Relaxed structures: P63/mmc V2AlC(0001) on P42/nmc ZrO2(100)

10 cells of V2AlC(0001) on 4 of ZrO2(100), with [1-100] along [001]; the film is strained by +4.3% and −0.1% in the plane and −1.3% along its normal. The learned potential PET-MAD placed the film on the substrate, for up to three pairs of terminations. DFT then relaxed up to 6 Å on each side of the interface, with the rest of the substrate held and the rest of the film rigid, and the same atoms of each slab alone.

The interface (20 Al, 20 C, 88 O, 40 V and 44 Zr atoms), relaxed in r2SCAN+rVV10:
212
Lattice="0 5.2012 0 -14.3834 0 0 0 0 44.8" pbc="T T F"
O -12.586 0.977 6.844
O -8.991 0.977 6.844
O -5.395 0.977 6.844
O -1.799 0.977 6.844
O -12.586 3.428 6.899
O -8.99 3.428 6.899
O -5.395 3.428 6.899
O -1.799 3.428 6.899
Zr -10.788 2.107 7.183
Zr -7.192 2.107 7.183
Zr -3.596 2.107 7.183
Zr 0 2.107 7.183
Zr -12.585 4.759 8.449
Zr -8.989 4.759 8.449
Zr -5.393 4.759 8.449
Zr -1.797 4.759 8.449
O -14.382 0.749 8.703
O -10.786 0.749 8.703
O -7.19 0.749 8.703
O -3.594 0.749 8.703
O -10.789 3.389 8.736
O -7.193 3.389 8.736
O -3.597 3.389 8.736
O -0.001 3.389 8.736
O -12.588 4.185 10.513
O -8.992 4.185 10.513
O -5.396 4.185 10.513
O -1.8 4.185 10.513
O -12.585 1.598 10.667
O -8.989 1.598 10.667
O -5.393 1.598 10.667
O -1.797 1.598 10.667
Zr -14.381 2.546 10.67
Zr -10.785 2.546 10.67
Zr -7.189 2.546 10.67
Zr -3.593 2.546 10.67
Zr -12.585 0 12.355
Zr -8.99 0 12.355
Zr -5.394 0 12.355
Zr -1.798 0 12.355
O -10.787 1.041 12.355
O -7.192 1.041 12.355
O -3.596 1.041 12.355
O 0 1.041 12.355
O -10.787 3.642 12.355
O -7.192 3.642 12.355
O -3.596 3.642 12.355
O 0 3.642 12.355
O -12.585 1.559 14.153
O -8.99 1.559 14.153
O -5.394 1.559 14.153
O -1.798 1.559 14.153
Zr -10.787 2.601 14.153
Zr -7.192 2.601 14.153
Zr -3.596 2.601 14.153
Zr 0 2.601 14.153
O -12.585 4.16 14.153
O -8.99 4.16 14.153
O -5.394 4.16 14.153
O -1.798 4.16 14.153
Zr -12.585 0 15.951
Zr -8.99 0 15.951
Zr -5.394 0 15.951
Zr -1.798 0 15.951
O -10.787 1.041 15.951
O -7.192 1.041 15.951
O -3.596 1.041 15.951
O 0 1.041 15.951
O -10.787 3.642 15.951
O -7.192 3.642 15.951
O -3.596 3.642 15.951
O 0 3.642 15.951
O -12.585 1.559 17.749
O -8.99 1.559 17.749
O -5.394 1.559 17.749
O -1.798 1.559 17.749
Zr -10.787 2.601 17.749
Zr -7.192 2.601 17.749
Zr -3.596 2.601 17.749
Zr 0 2.601 17.749
O -12.585 4.16 17.749
O -8.99 4.16 17.749
O -5.394 4.16 17.749
O -1.798 4.16 17.749
Zr -12.585 0 19.547
Zr -8.99 0 19.547
Zr -5.394 0 19.547
Zr -1.798 0 19.547
O -10.787 1.041 19.547
O -7.192 1.041 19.547
O -3.596 1.041 19.547
O 0 1.041 19.547
O -10.787 3.642 19.547
O -7.192 3.642 19.547
O -3.596 3.642 19.547
O 0 3.642 19.547
O -12.546 1.653 21.132
O -5.433 1.653 21.132
Zr -14.334 2.596 21.334
Zr -10.792 2.585 21.301
Zr -7.187 2.585 21.301
Zr -3.645 2.596 21.334
O -8.99 4.138 21.313
O -1.798 4.079 21.266
O -1.798 1.505 21.372
O -12.675 4.188 21.436
O -5.304 4.187 21.436
O -8.989 1.504 21.527
O -14.269 1.038 22.947
O -3.709 1.038 22.947
Zr -1.798 0.031 22.951
O -10.724 3.659 23.101
O -7.255 3.66 23.101
Zr -8.989 5.042 23.217
O -10.932 0.946 23.273
O -7.046 0.947 23.274
O -3.39 3.672 23.261
O -0.203 3.671 23.261
Zr -12.634 4.854 23.462
Zr -5.343 4.854 23.463
Zr -3.51 2.229 24.808
Zr -0.084 2.228 24.806
Zr -10.643 2.374 24.785
Zr -7.337 2.376 24.785
O -1.796 0.885 24.901
O -12.506 3.329 24.925
O -5.47 3.325 24.922
O -8.99 3.593 25
O -13.185 0.676 25.206
O -4.786 0.672 25.207
O -8.989 0.958 25.212
O -1.795 3.331 25.705
V -13.275 0.819 27.139
V -4.696 0.817 27.14
V -6.044 3.349 27.11
V -11.928 3.351 27.112
V -8.986 3.441 27.138
V -10.326 0.826 27.171
V -7.645 0.825 27.17
V -1.795 0.787 27.162
V -3.119 3.375 27.276
V -0.47 3.375 27.276
C -11.831 5.112 28.137
C -6.14 5.111 28.137
C -13.318 2.506 28.244
C -10.433 2.537 28.216
C -7.539 2.536 28.215
C -4.655 2.506 28.244
C -3.251 5.146 28.213
C -0.337 5.147 28.213
C -1.794 2.421 28.332
C -8.986 5.085 28.267
V -11.853 1.633 29.323
V -6.119 1.633 29.322
V -8.986 1.655 29.346
V -13.28 4.246 29.315
V -10.443 4.241 29.317
V -7.528 4.241 29.316
V -4.692 4.245 29.315
V -3.257 1.613 29.366
V -0.332 1.614 29.366
V -1.794 4.257 29.355
Al -13.301 0.742 31.474
Al -10.424 0.742 31.474
Al -7.547 0.742 31.474
Al -4.671 0.742 31.474
Al -1.794 0.742 31.474
Al -11.863 3.343 31.474
Al -8.986 3.343 31.474
Al -6.109 3.343 31.474
Al -3.232 3.343 31.474
Al -0.356 3.343 31.474
V -11.863 1.629 33.609
V -8.986 1.629 33.609
V -6.109 1.629 33.609
V -3.233 1.629 33.609
V -0.356 1.629 33.609
V -13.301 4.229 33.609
V -10.425 4.229 33.609
V -7.548 4.229 33.609
V -4.671 4.229 33.609
V -1.794 4.229 33.609
C -13.302 2.5 34.713
C -10.425 2.5 34.713
C -7.548 2.5 34.713
C -4.672 2.5 34.713
C -1.795 2.5 34.713
C -11.863 5.101 34.713
C -8.987 5.101 34.713
C -6.11 5.101 34.713
C -3.233 5.101 34.713
C -0.356 5.101 34.713
V -13.301 0.768 35.812
V -10.424 0.768 35.812
V -7.547 0.768 35.812
V -4.671 0.768 35.812
V -1.794 0.768 35.812
V -11.862 3.369 35.812
V -8.986 3.369 35.812
V -6.109 3.369 35.812
V -3.232 3.369 35.812
V -0.356 3.369 35.812
Al -11.861 1.65 37.998
Al -8.985 1.65 37.998
Al -6.108 1.65 37.998
Al -3.231 1.65 37.998
Al -0.354 1.65 37.998
Al -13.3 4.251 37.998
Al -10.423 4.251 37.998
Al -7.546 4.251 37.998
Al -4.67 4.251 37.998
Al -1.793 4.251 37.998

The strained slab of P63/mmc V2AlC(0001) alone (20 Al, 20 C and 40 V atoms), relaxed in r2SCAN+rVV10:
80
Lattice="0 5.2012 0 -14.3834 0 0 0 0 24" pbc="T T F"
V -13.279 0.759 6.591
V -10.403 0.76 6.591
V -7.526 0.759 6.591
V -4.649 0.76 6.591
V -1.773 0.76 6.591
V -11.841 3.36 6.591
V -8.964 3.36 6.591
V -6.088 3.36 6.591
V -3.211 3.36 6.591
V -0.334 3.36 6.591
C -13.279 2.48 7.597
C -10.402 2.481 7.598
C -7.526 2.48 7.598
C -4.649 2.48 7.597
C -1.772 2.48 7.598
C -11.841 5.081 7.598
C -8.964 5.081 7.598
C -6.087 5.081 7.597
C -3.211 5.081 7.598
C -0.334 5.081 7.598
V -11.841 1.608 8.73
V -8.964 1.608 8.73
V -6.087 1.608 8.73
V -3.211 1.608 8.73
V -0.334 1.608 8.73
V -13.279 4.208 8.73
V -10.402 4.209 8.73
V -7.526 4.208 8.73
V -4.649 4.209 8.73
V -1.772 4.209 8.73
Al -13.278 0.716 10.875
Al -10.402 0.716 10.875
Al -7.525 0.716 10.875
Al -4.649 0.716 10.875
Al -1.772 0.716 10.875
Al -11.84 3.316 10.875
Al -8.963 3.316 10.875
Al -6.087 3.316 10.875
Al -3.21 3.316 10.875
Al -0.333 3.316 10.875
V -11.84 1.602 13.01
V -8.964 1.602 13.01
V -6.087 1.602 13.01
V -3.21 1.602 13.01
V -0.334 1.602 13.01
V -13.279 4.203 13.01
V -10.402 4.203 13.01
V -7.525 4.203 13.01
V -4.649 4.203 13.01
V -1.772 4.203 13.01
C -13.279 2.474 14.114
C -10.402 2.474 14.114
C -7.526 2.474 14.114
C -4.649 2.474 14.114
C -1.772 2.474 14.114
C -11.841 5.074 14.114
C -8.964 5.074 14.114
C -6.088 5.074 14.114
C -3.211 5.074 14.114
C -0.334 5.074 14.114
V -13.278 0.742 15.213
V -10.402 0.742 15.213
V -7.525 0.742 15.213
V -4.648 0.742 15.213
V -1.772 0.742 15.213
V -11.84 3.342 15.213
V -8.963 3.342 15.213
V -6.087 3.342 15.213
V -3.21 3.342 15.213
V -0.333 3.342 15.213
Al -11.839 1.624 17.399
Al -8.962 1.624 17.399
Al -6.085 1.624 17.399
Al -3.209 1.624 17.399
Al -0.332 1.624 17.399
Al -13.277 4.225 17.399
Al -10.4 4.225 17.399
Al -7.524 4.225 17.399
Al -4.647 4.225 17.399
Al -1.77 4.225 17.399

The interface (20 Al, 20 C, 88 O, 40 V and 44 Zr atoms), relaxed in r2SCAN+rVV10:
212
Lattice="0 5.2012 0 -14.3834 0 0 0 0 44.8" pbc="T T F"
O -12.586 0.977 6.823
O -8.991 0.977 6.823
O -5.395 0.977 6.823
O -1.799 0.977 6.823
O -12.586 3.428 6.878
O -8.99 3.428 6.878
O -5.395 3.428 6.878
O -1.799 3.428 6.878
Zr -10.788 2.107 7.163
Zr -7.192 2.107 7.163
Zr -3.596 2.107 7.163
Zr 0 2.107 7.163
Zr -12.585 4.759 8.428
Zr -8.989 4.759 8.428
Zr -5.393 4.759 8.428
Zr -1.797 4.759 8.428
O -14.382 0.749 8.682
O -10.786 0.749 8.682
O -7.19 0.749 8.682
O -3.594 0.749 8.682
O -10.789 3.389 8.716
O -7.193 3.389 8.716
O -3.597 3.389 8.716
O -0.001 3.389 8.716
O -12.588 4.185 10.492
O -8.992 4.185 10.492
O -5.396 4.185 10.492
O -1.8 4.185 10.492
O -12.585 1.598 10.647
O -8.989 1.598 10.647
O -5.393 1.598 10.647
O -1.797 1.598 10.647
Zr -14.381 2.546 10.65
Zr -10.785 2.546 10.65
Zr -7.189 2.546 10.65
Zr -3.593 2.546 10.65
Zr -12.585 0 12.334
Zr -8.99 0 12.334
Zr -5.394 0 12.334
Zr -1.798 0 12.334
O -10.787 1.041 12.334
O -7.192 1.041 12.334
O -3.596 1.041 12.334
O 0 1.041 12.334
O -10.787 3.642 12.334
O -7.192 3.642 12.334
O -3.596 3.642 12.334
O 0 3.642 12.334
O -12.585 1.559 14.132
O -8.99 1.559 14.132
O -5.394 1.559 14.132
O -1.798 1.559 14.132
Zr -10.787 2.601 14.132
Zr -7.192 2.601 14.132
Zr -3.596 2.601 14.132
Zr 0 2.601 14.132
O -12.585 4.16 14.132
O -8.99 4.16 14.132
O -5.394 4.16 14.132
O -1.798 4.16 14.132
Zr -12.585 0 15.93
Zr -8.99 0 15.93
Zr -5.394 0 15.93
Zr -1.798 0 15.93
O -10.787 1.041 15.93
O -7.192 1.041 15.93
O -3.596 1.041 15.93
O 0 1.041 15.93
O -10.787 3.642 15.93
O -7.192 3.642 15.93
O -3.596 3.642 15.93
O 0 3.642 15.93
O -12.585 1.559 17.728
O -8.99 1.559 17.728
O -5.394 1.559 17.728
O -1.798 1.559 17.728
Zr -10.787 2.601 17.728
Zr -7.192 2.601 17.728
Zr -3.596 2.601 17.728
Zr 0 2.601 17.728
O -12.585 4.16 17.728
O -8.99 4.16 17.728
O -5.394 4.16 17.728
O -1.798 4.16 17.728
Zr -12.585 0 19.526
Zr -8.99 0 19.526
Zr -5.394 0 19.526
Zr -1.798 0 19.526
O -10.787 1.041 19.526
O -7.192 1.041 19.526
O -3.596 1.041 19.526
O 0 1.041 19.526
O -10.787 3.642 19.526
O -7.192 3.642 19.526
O -3.596 3.642 19.526
O 0 3.642 19.526
O -5.385 1.619 21.159
O -12.59 1.54 21.343
O -1.838 1.54 21.341
O -8.936 1.573 21.287
Zr -14.357 2.568 21.309
Zr -10.739 2.57 21.259
Zr -7.166 2.588 21.262
Zr -3.67 2.584 21.276
O -12.542 4.149 21.257
O -9.001 4.169 21.314
O -1.837 4.109 21.383
O -5.408 4.245 21.388
O -10.716 0.981 22.971
O -0.049 1.094 23.093
O -7.29 3.549 23.13
O -14.107 3.707 23.097
O -10.782 3.666 23.078
Zr -1.668 5.114 23.119
O -7.014 0.913 23.158
Zr -12.52 5.12 23.162
O -3.559 0.694 23.334
O -4.159 3.229 23.26
Zr -8.946 5.002 23.274
Zr -5.399 4.882 23.508
O -1.794 3.544 24.375
Zr -10.764 2.346 24.639
O -12.556 1.335 24.664
O -8.976 1.3 24.688
Zr -7.182 2.299 24.773
Zr -3.311 2.283 24.846
Zr -14.267 2.53 24.82
O -9.138 3.842 25.16
O -12.397 3.854 25.186
O -5.284 1.41 25.311
O -1.592 1.178 25.353
O -6.183 4.052 25.36
Al -12.234 3.963 27.043
Al -9.262 3.967 27.034
Al -1.841 1.155 27.23
Al -4.999 1.311 27.186
Al -6.34 4.031 27.191
Al -3.467 4.015 27.233
Al -10.702 1.513 27.394
Al -7.87 1.493 27.428
Al -0.611 3.806 27.387
Al -13.496 1.416 27.476
V -3.467 2.252 29.328
V -10.697 4.861 29.318
V -7.815 4.865 29.314
V -4.921 4.868 29.316
V -9.251 2.293 29.425
V -6.329 2.279 29.377
V -13.555 4.833 29.411
V -2.046 4.832 29.388
V -0.631 2.22 29.478
V -12.137 2.289 29.453
C -9.245 0.538 30.446
C -6.369 0.536 30.433
C -3.494 0.527 30.446
C -4.903 3.147 30.444
C -12.111 0.536 30.486
C -0.611 0.497 30.52
C -13.573 3.128 30.536
C -2.073 3.126 30.499
C -10.682 3.165 30.494
C -7.785 3.151 30.46
V -6.358 4.026 31.549
V -13.553 1.389 31.612
V -10.668 1.406 31.581
V -7.795 1.41 31.559
V -4.923 1.408 31.551
V -2.075 1.389 31.587
V -12.108 4.021 31.596
V -9.232 4.037 31.563
V -3.503 4.003 31.561
V -0.624 3.997 31.607
Al -12.119 2.311 33.706
Al -9.242 2.311 33.706
Al -6.365 2.311 33.706
Al -3.489 2.311 33.706
Al -0.612 2.311 33.706
Al -13.557 4.911 33.706
Al -10.681 4.911 33.706
Al -7.804 4.911 33.706
Al -4.927 4.911 33.706
Al -2.05 4.911 33.706
V -13.554 1.425 35.849
V -10.678 1.425 35.849
V -7.801 1.425 35.849
V -4.924 1.425 35.849
V -2.047 1.425 35.849
V -12.116 4.025 35.849
V -9.239 4.025 35.849
V -6.362 4.025 35.849
V -3.486 4.025 35.849
V -0.609 4.025 35.849
C -12.118 0.554 36.954
C -9.241 0.554 36.954
C -6.365 0.554 36.954
C -3.488 0.554 36.954
C -0.611 0.554 36.954
C -13.556 3.154 36.954
C -10.68 3.154 36.954
C -7.803 3.154 36.954
C -4.926 3.154 36.954
C -2.05 3.154 36.954
V -12.119 2.28 37.978
V -9.242 2.28 37.978
V -6.366 2.28 37.978
V -3.489 2.28 37.978
V -0.612 2.28 37.978
V -13.557 4.881 37.978
V -10.681 4.881 37.978
V -7.804 4.881 37.978
V -4.928 4.881 37.978
V -2.051 4.881 37.978

The strained slab of P63/mmc V2AlC(0001) alone (20 Al, 20 C and 40 V atoms), relaxed in r2SCAN+rVV10:
80
Lattice="0 5.2012 0 -14.3834 0 0 0 0 24" pbc="T T F"
Al -13.537 1.426 6.682
Al -10.66 1.427 6.681
Al -7.784 1.427 6.681
Al -4.907 1.426 6.681
Al -2.03 1.427 6.681
Al -12.099 4.027 6.681
Al -9.222 4.027 6.681
Al -6.345 4.027 6.681
Al -3.469 4.027 6.681
Al -0.592 4.027 6.681
V -12.099 2.309 8.805
V -9.222 2.309 8.805
V -6.346 2.309 8.805
V -3.469 2.309 8.805
V -0.592 2.309 8.805
V -13.537 4.91 8.805
V -10.661 4.91 8.805
V -7.784 4.91 8.805
V -4.907 4.91 8.805
V -2.031 4.91 8.805
C -12.099 0.586 9.904
C -9.222 0.586 9.904
C -6.346 0.586 9.904
C -3.469 0.586 9.904
C -0.592 0.586 9.904
C -13.537 3.186 9.904
C -10.661 3.186 9.904
C -7.784 3.186 9.904
C -4.907 3.186 9.904
C -2.031 3.186 9.904
V -13.537 1.459 11.003
V -10.661 1.459 11.003
V -7.784 1.459 11.003
V -4.907 1.459 11.003
V -2.03 1.459 11.003
V -12.099 4.059 11.003
V -9.222 4.059 11.003
V -6.346 4.059 11.003
V -3.469 4.059 11.003
V -0.592 4.059 11.003
Al -12.1 2.357 13.125
Al -9.223 2.357 13.125
Al -6.346 2.357 13.125
Al -3.47 2.357 13.125
Al -0.593 2.357 13.125
Al -13.538 4.957 13.125
Al -10.661 4.957 13.125
Al -7.785 4.957 13.125
Al -4.908 4.957 13.125
Al -2.031 4.957 13.125
V -13.535 1.471 15.268
V -10.658 1.471 15.268
V -7.782 1.471 15.268
V -4.905 1.471 15.268
V -2.028 1.471 15.268
V -12.097 4.071 15.268
V -9.22 4.071 15.268
V -6.343 4.071 15.268
V -3.467 4.071 15.268
V -0.59 4.071 15.268
C -12.099 0.6 16.373
C -9.222 0.6 16.373
C -6.346 0.6 16.373
C -3.469 0.6 16.373
C -0.592 0.6 16.373
C -13.537 3.2 16.373
C -10.661 3.2 16.373
C -7.784 3.2 16.373
C -4.907 3.2 16.373
C -2.031 3.2 16.373
V -12.1 2.326 17.397
V -9.223 2.326 17.397
V -6.347 2.326 17.397
V -3.47 2.326 17.397
V -0.593 2.326 17.397
V -13.538 4.927 17.397
V -10.662 4.927 17.397
V -7.785 4.927 17.397
V -4.908 4.927 17.397
V -2.032 4.927 17.397
